Relaxed structures: I41md NbP(103) on R-3m Sb2Te3(0001)

5 cells of NbP(103) on 8 of Sb2Te3(0001), with [35-1] along [41-50]; the film is strained by +2.7% and −2.2% in the plane and −0.3% along its normal. The learned potential PET-MAD placed the film on the substrate, for up to three pairs of terminations. DFT then relaxed up to 6 Å on each side of the interface, with the rest of the substrate held and the rest of the film rigid, and the same atoms of each slab alone.

The interface (50 Nb, 50 P, 48 Sb and 72 Te atoms), relaxed in r2SCAN+rVV10:
220
Lattice="-2.141 11.1251 0 -10.7052 -3.7084 0 0 0 56" pbc="T T F"
Te -8.559 0 7.403
Te -4.277 0 7.403
Te -10.7 3.709 7.403
Te -6.418 3.709 7.403
Te -2.136 3.709 7.403
Te -12.841 7.417 7.403
Te -8.559 7.417 7.403
Te -4.277 7.417 7.403
Sb -8.56 -2.469 9.094
Sb -10.701 1.239 9.094
Sb -6.419 1.239 9.094
Sb -2.137 1.239 9.094
Sb -8.56 4.948 9.094
Sb -4.278 4.948 9.094
Sb -6.419 8.656 9.094
Sb -2.137 8.656 9.094
Te -10.703 -1.234 11.066
Te -6.421 -1.234 11.066
Te -8.562 2.474 11.066
Te -4.28 2.474 11.066
Te -10.703 6.183 11.066
Te -6.421 6.183 11.066
Te -2.139 6.183 11.066
Te -4.28 9.891 11.066
Sb -8.564 0 13.034
Sb -4.282 0 13.034
Sb 0 0 13.034
Sb -10.705 3.708 13.034
Sb -6.423 3.708 13.034
Sb -2.141 3.708 13.034
Sb -8.564 7.417 13.034
Sb -4.282 7.417 13.034
Te -8.564 -2.472 14.735
Te -10.705 1.236 14.735
Te -6.423 1.236 14.735
Te -2.141 1.236 14.735
Te -8.564 4.945 14.735
Te -4.282 4.944 14.735
Te -6.423 8.653 14.735
Te -2.141 8.653 14.735
Te -10.705 -1.236 17.764
Te -6.423 -1.236 17.764
Te -8.564 2.472 17.764
Te -4.282 2.472 17.764
Te -10.705 6.181 17.764
Te -6.423 6.181 17.764
Te -2.141 6.181 17.764
Te -4.282 9.889 17.764
Sb -8.564 0 19.465
Sb -4.282 0 19.465
Sb 0 0 19.465
Sb -10.705 3.708 19.465
Sb -6.423 3.708 19.465
Sb -2.141 3.708 19.465
Sb -8.564 7.417 19.465
Sb -4.282 7.417 19.465
Te -8.564 -2.472 21.439
Te -10.705 1.236 21.439
Te -6.423 1.236 21.439
Te -2.141 1.236 21.439
Te -8.564 4.945 21.439
Te -4.282 4.944 21.439
Te -6.423 8.653 21.439
Te -2.141 8.653 21.439
Sb -10.705 -1.236 23.413
Sb -6.423 -1.236 23.413
Sb -8.564 2.472 23.413
Sb -4.282 2.472 23.413
Sb -10.705 6.181 23.413
Sb -6.423 6.181 23.413
Sb -2.141 6.181 23.413
Sb -4.282 9.889 23.413
Te -8.564 0 25.114
Te -4.282 0 25.114
Te 0 0 25.114
Te -10.705 3.708 25.114
Te -6.423 3.708 25.114
Te -2.141 3.708 25.114
Te -8.564 7.417 25.114
Te -4.282 7.417 25.114
Te -8.564 -2.472 28.143
Te -10.705 1.236 28.143
Te -6.423 1.236 28.143
Te -2.141 1.236 28.143
Te -8.564 4.945 28.143
Te -4.282 4.944 28.143
Te -6.423 8.653 28.143
Te -2.141 8.653 28.143
Sb -10.705 -1.236 29.844
Sb -6.423 -1.236 29.844
Sb -8.564 2.472 29.844
Sb -4.282 2.472 29.844
Sb -10.705 6.181 29.844
Sb -6.423 6.181 29.844
Sb -2.141 6.181 29.844
Sb -4.282 9.889 29.844
Te -4.289 0.004 31.741
Te -8.572 7.42 31.74
Te -8.585 0.012 31.791
Te -10.703 3.703 31.832
Te -2.135 3.709 31.833
Te -6.354 3.761 31.891
Te -4.263 7.405 31.91
Te -2.153 11.038 31.891
Sb -8.606 -2.457 33.758
Sb -2.193 1.197 33.783
Sb -6.458 1.263 33.759
Sb -8.557 5.007 33.782
Sb -4.342 4.989 33.838
Sb -6.438 8.66 33.788
Sb -2.21 8.68 33.837
Sb -10.737 1.254 33.877
Te -10.699 -1.307 35.484
Te -6.447 -1.224 35.464
Te -4.295 2.392 35.542
Te -8.5 2.502 35.484
Te -10.643 6.23 35.541
Te -6.444 6.248 35.511
Te -4.351 9.87 35.511
Te -2.055 6.129 35.839
P -5.634 4.279 37.831
P -3.988 7.242 37.819
P -2.244 10.15 37.831
P -9.054 -1.722 37.879
P -7.322 1.279 37.879
P -10.134 2.906 38.342
P -1.164 3.608 38.342
Nb -6.763 -1.044 38.377
P -2.882 0.675 38.365
Nb -5.018 1.95 38.395
Nb -3.301 4.904 38.392
P -8.453 5.86 38.365
Nb -10.624 7.073 38.395
Nb -1.619 7.818 38.392
P -6.749 8.836 38.368
Nb -9.498 0.535 39.005
Nb -0.521 1.241 39.004
Nb -7.762 3.532 39.004
Nb -6.091 6.493 38.997
Nb -4.39 9.438 38.997
P -5.576 0.255 40.225
P -3.855 3.224 40.231
P -11.146 5.428 40.231
P -2.156 6.184 40.232
P -9.436 8.403 40.225
P -10.022 -1.147 40.854
Nb -3.191 0.851 40.862
P -8.303 1.83 40.854
Nb -10.464 3.068 40.853
Nb -1.469 3.813 40.853
P -6.59 4.803 40.858
Nb -8.76 6.04 40.862
P -4.889 7.763 40.856
Nb -7.051 9.011 40.861
P -3.177 10.716 40.858
Nb -7.632 -0.542 41.487
Nb -5.915 2.429 41.487
Nb -4.202 5.393 41.484
Nb -11.488 7.61 41.487
Nb -2.494 8.352 41.484
P -3.705 -0.832 42.723
P -10.983 1.393 42.716
P -1.99 2.136 42.719
P -9.272 4.358 42.719
P -7.558 7.327 42.723
P -8.151 -2.222 43.35
Nb -10.323 -0.967 43.358
Nb -1.33 -0.225 43.358
P -6.438 0.745 43.35
Nb -8.61 2 43.358
P -4.725 3.711 43.35
Nb -6.897 4.967 43.358
P -12.005 5.936 43.35
P -3.013 6.678 43.35
Nb -5.184 7.934 43.358
Nb -5.766 -1.618 43.987
Nb -4.054 1.348 43.987
Nb -11.333 3.573 43.987
Nb -2.341 4.315 43.987
Nb -9.62 6.54 43.987
P -10.866 -2.632 45.222
P -9.153 0.335 45.222
P -7.441 3.302 45.222
P -5.728 6.268 45.222
P -4.015 9.235 45.222
P -4.556 -0.342 45.813
P -2.844 2.625 45.813
P -10.123 4.85 45.813
P -1.131 5.591 45.813
P -8.41 7.816 45.813
Nb -8.466 -2.039 45.867
Nb -6.753 0.927 45.867
Nb -5.04 3.894 45.867
Nb -12.32 6.119 45.867
Nb -3.327 6.861 45.867
Nb -11.166 -0.478 46.582
Nb -2.174 0.263 46.582
Nb -9.453 2.488 46.582
Nb -7.74 5.455 46.582
Nb -6.027 8.422 46.582
P -7.208 -0.787 47.762
P -5.495 2.179 47.762
P -3.782 5.146 47.762
P -11.061 7.371 47.762
P -2.069 8.113 47.762
Nb -4.9 -0.141 48.172
Nb -3.187 2.826 48.172
Nb -10.466 5.051 48.172
Nb -1.474 5.792 48.172
Nb -8.754 8.017 48.172
Nb -9.39 -1.502 48.612
P -10.126 0.899 48.643
Nb -7.678 1.464 48.612
P -1.134 1.641 48.643
P -8.413 3.866 48.643
Nb -5.965 4.431 48.612
P -6.7 6.833 48.643
Nb -4.252 7.398 48.612
P -4.988 9.799 48.643
Nb -2.539 10.364 48.612

The strained slab of I41md NbP(103) alone (50 Nb and 50 P atoms), relaxed in r2SCAN+rVV10:
100
Lattice="-2.141 11.1251 0 -10.7052 -3.7084 0 0 0 24" pbc="T T F"
P -9.026 -1.717 6.535
P -7.313 1.25 6.535
P -5.601 4.217 6.535
P -3.888 7.184 6.535
P -2.175 10.15 6.535
P -2.9 0.68 7.112
P -10.179 2.905 7.112
P -1.187 3.646 7.112
P -8.466 5.871 7.112
P -6.754 8.838 7.112
Nb -6.765 -1.045 7.269
Nb -5.052 1.922 7.269
Nb -3.339 4.889 7.269
Nb -10.618 7.114 7.269
Nb -1.626 7.856 7.269
Nb -9.496 0.532 7.724
Nb -0.503 1.274 7.724
Nb -7.783 3.499 7.724
Nb -6.07 6.466 7.724
Nb -4.357 9.432 7.724
P -5.563 0.239 9.058
P -3.85 3.206 9.058
P -11.129 5.431 9.058
P -2.137 6.173 9.058
P -9.416 8.398 9.058
P -10.015 -1.145 9.597
Nb -3.175 0.839 9.639
P -8.303 1.821 9.597
Nb -10.455 3.064 9.639
Nb -1.463 3.806 9.639
P -6.59 4.788 9.597
Nb -8.742 6.031 9.639
P -4.877 7.755 9.597
Nb -7.029 8.998 9.639
P -3.164 10.721 9.597
Nb -7.631 -0.544 10.258
Nb -5.919 2.422 10.258
Nb -4.206 5.389 10.258
Nb -11.485 7.614 10.258
Nb -2.493 8.356 10.258
P -3.694 -0.839 11.495
P -10.973 1.386 11.495
P -1.981 2.127 11.495
P -9.26 4.352 11.495
P -7.547 7.319 11.495
P -8.146 -2.226 12.116
Nb -10.317 -0.971 12.123
Nb -1.325 -0.229 12.123
P -6.433 0.74 12.116
Nb -8.604 1.996 12.123
P -4.72 3.707 12.116
Nb -6.891 4.962 12.123
P -11.999 5.932 12.116
P -3.007 6.674 12.116
Nb -5.179 7.929 12.123
Nb -5.761 -1.623 12.752
Nb -4.048 1.344 12.752
Nb -11.328 3.569 12.752
Nb -2.335 4.311 12.752
Nb -9.615 6.536 12.752
P -10.861 -2.636 13.987
P -9.148 0.331 13.987
P -7.435 3.297 13.987
P -5.722 6.264 13.987
P -4.01 9.231 13.987
Nb -8.46 -2.044 14.632
P -4.551 -0.346 14.578
Nb -6.747 0.923 14.632
P -2.838 2.62 14.578
Nb -5.035 3.89 14.632
P -10.118 4.845 14.578
P -1.125 5.587 14.578
Nb -12.314 6.115 14.632
Nb -3.322 6.856 14.632
P -8.405 7.812 14.578
Nb -11.16 -0.483 15.347
Nb -2.168 0.259 15.347
Nb -9.447 2.484 15.347
Nb -7.735 5.451 15.347
Nb -6.022 8.417 15.347
P -7.202 -0.792 16.527
P -5.489 2.175 16.527
P -3.776 5.142 16.527
P -11.056 7.367 16.527
P -2.063 8.108 16.527
Nb -4.894 -0.145 16.938
Nb -3.181 2.821 16.938
Nb -10.461 5.046 16.938
Nb -1.468 5.788 16.938
Nb -8.748 8.013 16.938
Nb -9.385 -1.507 17.378
P -10.12 0.895 17.409
Nb -7.672 1.46 17.378
P -1.128 1.637 17.409
P -8.408 3.862 17.409
Nb -5.959 4.427 17.378
P -6.695 6.828 17.409
Nb -4.246 7.393 17.378
P -4.982 9.795 17.409
Nb -2.534 10.36 17.378
